Relaxed structures: Pnma Cr3C2(001) on C2/m Ca3V2O8(100)

5 cells of Cr3C2(001) on 2 of Ca3V2O8(100), with [100] along [010]; the film is strained by +0.9% and +0.9% in the plane and −0.6% along its normal. The learned potential PET-MAD placed the film on the substrate, for up to three pairs of terminations. DFT then relaxed up to 6 Å on each side of the interface, with the rest of the substrate held and the rest of the film rigid, and the same atoms of each slab alone.

The interface (40 C, 30 Ca, 60 Cr, 80 O and 20 V atoms), relaxed in r2SCAN+rVV10:
230
Lattice="5.4834 0 0 0 14.0708 0 0 0 46.08" pbc="T T F"
O 2.097 4.153 6.957
O 2.097 11.188 6.957
O 2.01 1.525 7.705
Ca 0.077 4.885 7.68
O 2.01 8.56 7.705
Ca 0.077 11.92 7.68
V 2.572 3.038 8.129
V 2.572 10.073 8.129
O 4.307 3.152 8.505
O 4.307 10.187 8.505
O 4.167 6.466 8.747
O 4.167 13.502 8.747
Ca 0.233 1.307 9.21
O 1.269 6.131 9.171
Ca 0.233 8.342 9.21
O 1.269 13.166 9.171
O 1.573 3.381 9.525
O 1.573 10.416 9.525
V 2.831 6.451 9.821
V 2.831 13.487 9.821
O 2.695 0.863 10.692
O 2.695 7.898 10.692
Ca 0.07 4.714 10.859
Ca 0.07 11.75 10.859
O 3.135 5.219 10.977
O 3.135 12.254 10.977
O 5.306 2.42 11.284
O 5.306 9.456 11.284
Ca 2.814 2.927 11.623
Ca 2.814 9.962 11.623
O 0.067 6.73 11.795
O 0.067 13.765 11.795
V 0 1.21 12.495
V 0 8.246 12.495
O 1.403 4.289 13.165
O 4.081 4.289 13.165
O 1.403 11.324 13.165
O 4.081 11.324 13.165
Ca 2.742 6.346 13.316
Ca 2.742 13.381 13.316
O 1.403 1.368 13.468
O 4.081 1.368 13.468
O 1.403 8.403 13.468
O 4.081 8.403 13.468
V 0 4.446 14.137
V 0 11.482 14.137
O 0 5.962 14.881
O 0 12.998 14.881
Ca 2.742 2.64 14.979
Ca 2.742 9.676 14.979
O 0 3.215 15.332
O 0 10.251 15.332
O 2.742 0.326 15.56
O 2.742 7.361 15.56
Ca 0 0.901 15.914
Ca 0 7.936 15.914
O 2.742 4.614 16.012
O 2.742 11.65 16.012
V 2.742 6.13 16.755
V 2.742 13.166 16.755
O 1.339 2.173 17.425
O 4.144 2.173 17.425
O 1.339 9.209 17.425
O 4.144 9.209 17.425
Ca 0 4.231 17.576
Ca 0 11.266 17.576
O 1.339 6.288 17.727
O 4.144 6.288 17.727
O 1.339 13.324 17.727
O 4.144 13.324 17.727
V 2.742 2.331 18.397
V 2.742 9.366 18.397
O 2.742 3.847 19.141
O 2.742 10.882 19.141
Ca 0 0.525 19.239
Ca 0 7.56 19.239
O 2.742 1.1 19.592
O 2.742 8.135 19.592
O 0 5.246 19.82
O 0 12.281 19.82
Ca 2.742 5.821 20.174
Ca 2.742 12.856 20.174
O 0 2.499 20.271
O 0 9.535 20.271
V 0 4.015 21.015
V 0 11.05 21.015
O 1.403 0.058 21.685
O 4.081 0.058 21.685
O 1.403 7.093 21.685
O 4.081 7.093 21.685
Ca 2.742 2.115 21.836
Ca 2.742 9.151 21.836
O 1.403 4.173 21.987
O 4.081 4.173 21.987
O 1.403 11.208 21.987
O 4.081 11.208 21.987
V 5.475 0.299 22.637
V 0.001 7.319 22.632
O 5.371 1.882 23.186
O 5.409 8.893 23.182
Ca 2.977 5.62 23.541
Ca 2.928 12.654 23.556
O 5.344 6.146 23.911
O 5.276 13.21 23.908
O 2.473 0.691 24.143
Ca 0.306 3.839 24.162
O 2.584 7.696 24.221
O 2.789 10.402 24.232
Ca 0.228 10.884 24.157
O 2.724 3.409 24.309
V 2.488 1.973 25.245
V 2.517 9.042 25.244
O 0.898 9.216 25.806
O 0.912 2.128 25.924
O 1.014 12.062 26.02
Ca 5.285 7.133 26.125
O 0.876 4.985 26.218
O 3.648 5.49 26.194
Ca 5.34 14.058 26.2
O 3.752 12.362 26.268
O 3.717 1.714 26.389
O 3.707 8.887 26.461
Ca 4.85 3.557 27.131
V 2.248 5.497 27.221
Ca 5.056 10.607 27.213
V 2.32 12.226 27.262
O 1.662 7.122 27.735
O 2.572 3.807 28.144
O 1.602 13.756 28.114
O 1.568 10.741 28.247
Cr 3.25 7.945 29.339
Cr 3.127 10.875 29.436
Cr 3.201 13.682 29.414
Cr 3.308 2.445 29.473
Cr 3.36 5.102 29.466
Cr 1.142 6.63 29.538
Cr 1.136 0.929 29.575
Cr 1.245 3.783 29.577
Cr 1.134 12.266 29.56
C 4.819 3.771 29.729
Cr 1.114 9.445 29.66
C 4.498 9.439 29.735
C 4.566 12.229 29.72
C 4.546 0.977 29.803
C 4.572 6.602 29.842
C 1.738 2.372 30.844
C 1.748 5.205 30.817
C 1.74 7.989 30.826
C 1.699 10.836 30.922
C 1.708 13.656 30.904
Cr 5.228 2.36 31.096
Cr 5.229 5.199 31.104
Cr 5.212 8.056 31.069
Cr 5.184 10.825 31.067
Cr 5.193 13.637 31.092
Cr 3.08 6.61 31.447
Cr 3.088 9.408 31.444
Cr 3.092 12.252 31.437
Cr 3.084 0.968 31.483
Cr 3.118 3.762 31.523
C 5.364 0.964 32.635
C 5.344 3.789 32.616
C 5.373 6.615 32.626
C 5.351 9.425 32.619
C 5.335 12.231 32.601
Cr 1.441 2.381 32.894
Cr 1.457 5.205 32.883
Cr 1.441 8.006 32.888
Cr 1.426 10.832 32.901
Cr 1.43 13.634 32.908
Cr 4.176 2.368 33.416
Cr 4.18 5.212 33.415
Cr 4.174 8.017 33.408
Cr 4.173 10.826 33.416
Cr 4.174 13.634 33.424
C 2.619 0.973 33.686
C 2.606 3.793 33.702
C 2.628 6.605 33.681
C 2.607 9.419 33.68
C 2.618 12.232 33.685
Cr 0.334 0.977 34.836
Cr 0.334 3.792 34.836
Cr 0.334 6.606 34.836
Cr 0.334 9.42 34.836
Cr 0.334 12.234 34.836
Cr 2.437 2.383 35.206
Cr 2.437 5.197 35.206
Cr 2.437 8.011 35.206
Cr 2.437 10.825 35.206
Cr 2.437 13.639 35.206
C 4.474 2.385 35.438
C 4.474 5.199 35.438
C 4.474 8.013 35.438
C 4.474 10.827 35.438
C 4.474 13.641 35.438
C 1.889 0.975 36.55
C 1.889 3.789 36.55
C 1.889 6.603 36.55
C 1.889 9.417 36.55
C 1.889 12.231 36.55
Cr 3.907 0.975 36.791
Cr 3.907 3.789 36.791
Cr 3.907 6.604 36.791
Cr 3.907 9.418 36.791
Cr 3.907 12.232 36.791
Cr 0.494 2.384 36.982
Cr 0.494 5.198 36.982
Cr 0.494 8.012 36.982
Cr 0.494 10.827 36.982
Cr 0.494 13.641 36.982
C 3.583 2.382 38.371
C 3.583 5.196 38.371
C 3.583 8.011 38.371
C 3.583 10.825 38.371
C 3.583 13.639 38.371
Cr 2.074 0.974 38.54
Cr 2.074 3.789 38.54
Cr 2.074 6.603 38.54
Cr 2.074 9.417 38.54
Cr 2.074 12.231 38.54
Cr 4.947 0.975 38.897
Cr 4.947 3.789 38.897
Cr 4.947 6.603 38.897
Cr 4.947 9.417 38.897
Cr 4.947 12.231 38.897
C 0.825 2.381 39.068
C 0.825 5.195 39.068
C 0.825 8.009 39.068
C 0.825 10.823 39.068
C 0.825 13.638 39.068

The strained slab of Pnma Cr3C2(001) alone (40 C and 60 Cr atoms), relaxed in r2SCAN+rVV10:
100
Lattice="5.4834 0 0 0 14.0708 0 0 0 23.04" pbc="T T F"
Cr 3.102 2.332 6.705
Cr 3.102 5.146 6.705
Cr 3.102 7.96 6.705
Cr 3.102 10.774 6.705
Cr 3.102 13.588 6.705
Cr 1.032 0.924 6.887
Cr 1.031 3.738 6.887
Cr 1.032 6.553 6.887
Cr 1.032 9.367 6.887
Cr 1.032 12.181 6.887
C 4.433 0.924 7.098
C 4.432 3.738 7.098
C 4.432 6.552 7.098
C 4.433 9.367 7.098
C 4.433 12.181 7.098
C 1.601 2.331 8.124
C 1.601 5.145 8.124
C 1.601 7.96 8.124
C 1.601 10.774 8.124
C 1.601 13.588 8.124
Cr 5.09 2.331 8.369
Cr 5.09 5.145 8.369
Cr 5.09 7.959 8.369
Cr 5.09 10.774 8.369
Cr 5.09 13.588 8.369
Cr 2.971 0.924 8.716
Cr 2.971 3.738 8.716
Cr 2.971 6.553 8.716
Cr 2.971 9.367 8.716
Cr 2.971 12.181 8.716
C 5.24 0.924 9.902
C 5.24 3.738 9.902
C 5.24 6.552 9.902
C 5.24 9.367 9.902
C 5.24 12.181 9.902
Cr 1.325 2.331 10.169
Cr 1.325 5.145 10.169
Cr 1.324 7.959 10.168
Cr 1.324 10.773 10.168
Cr 1.324 13.588 10.168
Cr 4.06 2.331 10.693
Cr 4.06 5.145 10.693
Cr 4.06 7.959 10.693
Cr 4.06 10.774 10.693
Cr 4.06 13.588 10.693
C 2.505 0.924 10.954
C 2.505 3.738 10.953
C 2.505 6.552 10.954
C 2.505 9.366 10.954
C 2.505 12.18 10.954
Cr 0.212 0.925 12.108
Cr 0.212 3.739 12.108
Cr 0.212 6.553 12.108
Cr 0.212 9.368 12.108
Cr 0.212 12.182 12.108
Cr 2.315 2.33 12.479
Cr 2.315 5.144 12.479
Cr 2.315 7.959 12.479
Cr 2.315 10.773 12.479
Cr 2.315 13.587 12.479
C 4.352 2.332 12.71
C 4.352 5.146 12.71
C 4.352 7.96 12.71
C 4.352 10.775 12.71
C 4.352 13.589 12.71
C 1.767 0.922 13.822
C 1.767 3.737 13.822
C 1.767 6.551 13.822
C 1.767 9.365 13.822
C 1.767 12.179 13.822
Cr 3.784 0.923 14.063
Cr 3.784 3.737 14.063
Cr 3.784 6.551 14.063
Cr 3.784 9.365 14.063
Cr 3.784 12.18 14.063
Cr 0.372 2.332 14.254
Cr 0.372 5.146 14.254
Cr 0.372 7.96 14.254
Cr 0.372 10.774 14.254
Cr 0.372 13.588 14.254
C 3.461 2.33 15.643
C 3.461 5.144 15.643
C 3.461 7.958 15.643
C 3.461 10.772 15.643
C 3.461 13.586 15.643
Cr 1.952 0.922 15.812
Cr 1.952 3.736 15.812
Cr 1.952 6.55 15.812
Cr 1.952 9.364 15.812
Cr 1.952 12.179 15.812
Cr 4.825 0.922 16.169
Cr 4.825 3.736 16.169
Cr 4.825 6.551 16.169
Cr 4.825 9.365 16.169
Cr 4.825 12.179 16.169
C 0.703 2.329 16.341
C 0.703 5.143 16.341
C 0.703 7.957 16.341
C 0.703 10.771 16.341
C 0.703 13.585 16.341

The interface (40 C, 30 Ca, 60 Cr, 80 O and 20 V atoms), relaxed in r2SCAN+rVV10:
230
Lattice="5.4834 0 0 0 14.0708 0 0 0 46.08" pbc="T T F"
O 2.097 4.153 6.82
O 2.097 11.188 6.82
Ca 0.077 4.885 7.542
Ca 0.077 11.92 7.542
O 2.01 1.525 7.568
O 2.01 8.56 7.568
V 2.572 3.038 7.992
V 2.572 10.073 7.992
O 4.307 3.152 8.368
O 4.307 10.187 8.368
O 4.167 6.466 8.61
O 4.167 13.502 8.61
O 1.269 6.131 9.034
O 1.269 13.166 9.034
Ca 0.233 1.307 9.073
Ca 0.233 8.342 9.073
O 1.573 3.381 9.388
O 1.573 10.416 9.388
V 2.831 6.451 9.684
V 2.831 13.487 9.684
O 2.695 0.863 10.555
O 2.695 7.898 10.555
Ca 0.07 4.714 10.722
Ca 0.07 11.75 10.722
O 3.135 5.219 10.84
O 3.135 12.254 10.84
O 5.306 2.42 11.147
O 5.306 9.456 11.147
Ca 2.814 2.927 11.486
Ca 2.814 9.962 11.486
O 0.067 6.73 11.658
O 0.067 13.765 11.658
V 0 1.21 12.358
V 0 8.246 12.358
O 1.403 4.289 13.028
O 4.081 4.289 13.028
O 1.403 11.324 13.028
O 4.081 11.324 13.028
Ca 2.742 6.346 13.179
Ca 2.742 13.381 13.179
O 1.403 1.368 13.331
O 4.081 1.368 13.331
O 1.403 8.403 13.331
O 4.081 8.403 13.331
V 0 4.446 14
V 0 11.482 14
O 0 5.962 14.744
O 0 12.998 14.744
Ca 2.742 2.64 14.842
Ca 2.742 9.676 14.842
O 0 3.215 15.195
O 0 10.251 15.195
O 2.742 0.326 15.423
O 2.742 7.361 15.423
Ca 0 0.901 15.777
Ca 0 7.936 15.777
O 2.742 4.614 15.874
O 2.742 11.65 15.874
V 2.742 6.13 16.618
V 2.742 13.166 16.618
O 1.339 2.173 17.288
O 4.144 2.173 17.288
O 1.339 9.209 17.288
O 4.144 9.209 17.288
Ca 0 4.231 17.439
Ca 0 11.266 17.439
O 1.339 6.288 17.59
O 4.144 6.288 17.59
O 1.339 13.324 17.59
O 4.144 13.324 17.59
V 2.742 2.331 18.26
V 2.742 9.366 18.26
O 2.742 3.847 19.004
O 2.742 10.882 19.004
Ca 0 0.525 19.102
Ca 0 7.56 19.102
O 2.742 1.1 19.455
O 2.742 8.135 19.455
O 0 5.246 19.683
O 0 12.281 19.683
Ca 2.742 5.821 20.037
Ca 2.742 12.856 20.037
O 0 2.499 20.134
O 0 9.535 20.134
V 0 4.015 20.878
V 0 11.05 20.878
O 1.403 0.058 21.548
O 4.081 0.058 21.548
O 1.403 7.093 21.548
O 4.081 7.093 21.548
Ca 2.742 2.115 21.699
Ca 2.742 9.151 21.699
O 1.403 4.173 21.85
O 4.081 4.173 21.85
O 1.403 11.208 21.85
O 4.081 11.208 21.85
V 0.009 0.267 22.496
V 0.007 7.313 22.51
O 0.003 1.818 23.116
O 5.456 8.878 23.107
Ca 2.669 5.609 23.33
Ca 2.636 12.639 23.319
O 0.21 13.145 23.742
O 0.183 6.157 23.785
O 2.842 0.701 24.039
O 2.345 3.361 24.075
O 2.324 10.399 24.136
Ca 5.449 3.809 24.185
O 2.837 7.713 24.175
Ca 5.391 10.849 24.168
V 2.705 2.029 25.076
V 2.663 9.074 25.165
O 3.778 12.388 25.443
O 3.798 5.191 25.451
O 4.305 2.284 25.691
Ca 5.274 0.121 25.806
O 4.224 9.328 25.878
Ca 5.215 7.05 25.992
O 1.39 1.812 26.145
O 1.367 8.867 26.262
O 1.091 5.089 26.397
O 1.126 12.338 26.454
V 2.796 5.09 26.848
V 2.818 12.613 26.856
Ca 0.077 3.215 27.407
Ca 0.05 10.463 27.426
O 3.317 0.053 27.519
O 3.21 3.66 27.714
O 3.374 6.422 27.757
O 3.428 11.394 27.896
Cr 2.75 0.472 29.586
C 1.392 1.925 29.582
Cr 2.75 3.373 29.636
C 1.359 4.755 29.631
C 1.376 7.563 29.65
C 1.377 13.166 29.623
Cr 2.739 6.193 29.698
C 1.366 10.352 29.685
Cr 2.744 11.716 29.733
Cr 2.758 8.956 29.811
Cr 0.131 0.512 30.123
Cr 0.115 6.159 30.147
Cr 0.133 3.336 30.207
Cr 0.114 8.938 30.176
Cr 0.125 11.796 30.206
C 4.087 1.925 30.338
C 4.092 4.736 30.388
C 4.11 7.553 30.373
C 4.117 10.36 30.388
C 4.098 13.183 30.38
Cr 1.715 1.912 31.653
Cr 1.706 4.75 31.674
Cr 1.689 7.538 31.71
Cr 1.686 10.368 31.718
Cr 1.708 13.201 31.672
Cr 3.767 0.52 31.849
Cr 3.761 3.331 31.873
Cr 3.765 6.143 31.886
Cr 3.753 8.959 31.904
Cr 3.763 11.777 31.899
C 0.326 0.526 32.125
C 0.342 3.327 32.153
C 0.32 6.141 32.151
C 0.321 8.958 32.161
C 0.33 11.784 32.169
C 3.215 1.922 33.233
C 3.209 4.734 33.24
C 3.205 7.545 33.249
C 3.201 10.372 33.249
C 3.213 13.193 33.239
Cr 5.249 1.92 33.466
Cr 5.247 4.734 33.474
Cr 5.247 7.549 33.481
Cr 5.246 10.37 33.488
Cr 5.248 13.197 33.471
Cr 1.855 0.525 33.805
Cr 1.855 3.324 33.806
Cr 1.849 6.137 33.823
Cr 1.849 8.956 33.826
Cr 1.847 11.789 33.82
C 5.048 0.518 35.001
C 5.048 3.333 35.001
C 5.048 6.147 35.001
C 5.048 8.961 35.001
C 5.048 11.775 35.001
Cr 3.478 1.926 35.255
Cr 3.478 4.74 35.255
Cr 3.478 7.554 35.255
Cr 3.478 10.368 35.255
Cr 3.478 13.183 35.255
Cr 0.759 1.924 35.774
Cr 0.759 4.738 35.774
Cr 0.759 7.552 35.774
Cr 0.759 10.367 35.774
Cr 0.759 13.181 35.774
C 2.309 0.517 36.034
C 2.309 3.331 36.034
C 2.309 6.146 36.034
C 2.309 8.96 36.034
C 2.309 11.774 36.034
Cr 4.564 0.522 37.217
Cr 4.564 3.336 37.217
Cr 4.564 6.15 37.217
Cr 4.564 8.964 37.217
Cr 4.564 11.778 37.217
Cr 2.461 1.925 37.614
Cr 2.461 4.739 37.614
Cr 2.461 7.554 37.614
Cr 2.461 10.368 37.614
Cr 2.461 13.182 37.614
C 0.467 1.924 37.813
C 0.467 4.738 37.813
C 0.467 7.552 37.813
C 0.467 10.367 37.813
C 0.467 13.181 37.813
C 3.123 0.517 38.833
C 3.123 3.331 38.833
C 3.123 6.145 38.833
C 3.123 8.959 38.833
C 3.123 11.774 38.833
Cr 1.018 0.515 39.078
Cr 1.018 3.33 39.078
Cr 1.018 6.144 39.078
Cr 1.018 8.958 39.078
Cr 1.018 11.772 39.078
Cr 4.45 1.924 39.244
Cr 4.45 4.738 39.244
Cr 4.45 7.552 39.244
Cr 4.45 10.367 39.244
Cr 4.45 13.181 39.244

The strained slab of Pnma Cr3C2(001) alone (40 C and 60 Cr atoms), relaxed in r2SCAN+rVV10:
100
Lattice="5.4834 0 0 0 14.0708 0 0 0 23.04" pbc="T T F"
C 1.398 1.941 6.749
C 1.398 4.755 6.748
C 1.398 7.569 6.748
C 1.398 10.383 6.748
C 1.398 13.197 6.748
Cr 2.738 0.534 6.886
Cr 2.738 3.348 6.886
Cr 2.738 6.162 6.886
Cr 2.738 8.976 6.886
Cr 2.738 11.79 6.886
Cr 0.131 0.533 7.231
Cr 0.131 3.348 7.231
Cr 0.131 6.162 7.231
Cr 0.131 8.976 7.231
Cr 0.131 11.79 7.231
C 4.12 1.941 7.423
C 4.12 4.755 7.423
C 4.12 7.569 7.423
C 4.12 10.383 7.423
C 4.12 13.197 7.423
Cr 1.675 1.94 8.803
Cr 1.675 4.755 8.803
Cr 1.675 7.569 8.803
Cr 1.675 10.383 8.803
Cr 1.675 13.197 8.803
Cr 3.763 0.533 8.976
Cr 3.763 3.348 8.976
Cr 3.763 6.162 8.976
Cr 3.763 8.976 8.976
Cr 3.763 11.79 8.976
C 0.306 0.534 9.241
C 0.306 3.348 9.241
C 0.306 6.162 9.241
C 0.306 8.976 9.241
C 0.306 11.79 9.241
C 3.199 1.94 10.331
C 3.199 4.755 10.331
C 3.199 7.569 10.331
C 3.199 10.383 10.331
C 3.199 13.197 10.331
Cr 5.232 1.941 10.567
Cr 5.232 4.755 10.567
Cr 5.232 7.569 10.567
Cr 5.232 10.383 10.567
Cr 5.232 13.197 10.567
Cr 1.844 0.533 10.926
Cr 1.844 3.348 10.926
Cr 1.844 6.162 10.926
Cr 1.844 8.976 10.926
Cr 1.844 11.79 10.926
C 5.046 0.534 12.095
C 5.046 3.348 12.095
C 5.046 6.162 12.095
C 5.046 8.976 12.095
C 5.046 11.79 12.095
Cr 3.476 1.941 12.35
Cr 3.476 4.755 12.35
Cr 3.476 7.57 12.35
Cr 3.476 10.384 12.35
Cr 3.476 13.198 12.35
Cr 0.758 1.939 12.868
Cr 0.758 4.754 12.868
Cr 0.758 7.568 12.868
Cr 0.758 10.382 12.868
Cr 0.758 13.196 12.868
C 2.308 0.533 13.128
C 2.308 3.347 13.128
C 2.308 6.161 13.128
C 2.308 8.975 13.128
C 2.308 11.789 13.128
Cr 4.563 0.537 14.311
Cr 4.563 3.351 14.311
Cr 4.563 6.165 14.311
Cr 4.563 8.979 14.311
Cr 4.563 11.793 14.311
Cr 2.459 1.941 14.708
Cr 2.459 4.755 14.708
Cr 2.459 7.569 14.708
Cr 2.459 10.383 14.708
Cr 2.459 13.197 14.708
C 0.466 1.939 14.907
C 0.466 4.754 14.907
C 0.466 7.568 14.907
C 0.466 10.382 14.907
C 0.466 13.196 14.907
C 3.122 0.532 15.927
C 3.122 3.346 15.927
C 3.122 6.161 15.927
C 3.122 8.975 15.927
C 3.122 11.789 15.927
Cr 1.016 0.531 16.172
Cr 1.016 3.345 16.172
Cr 1.016 6.159 16.172
Cr 1.016 8.973 16.172
Cr 1.016 11.787 16.172
Cr 4.449 1.939 16.338
Cr 4.449 4.754 16.338
Cr 4.449 7.568 16.338
Cr 4.449 10.382 16.338
Cr 4.449 13.196 16.338
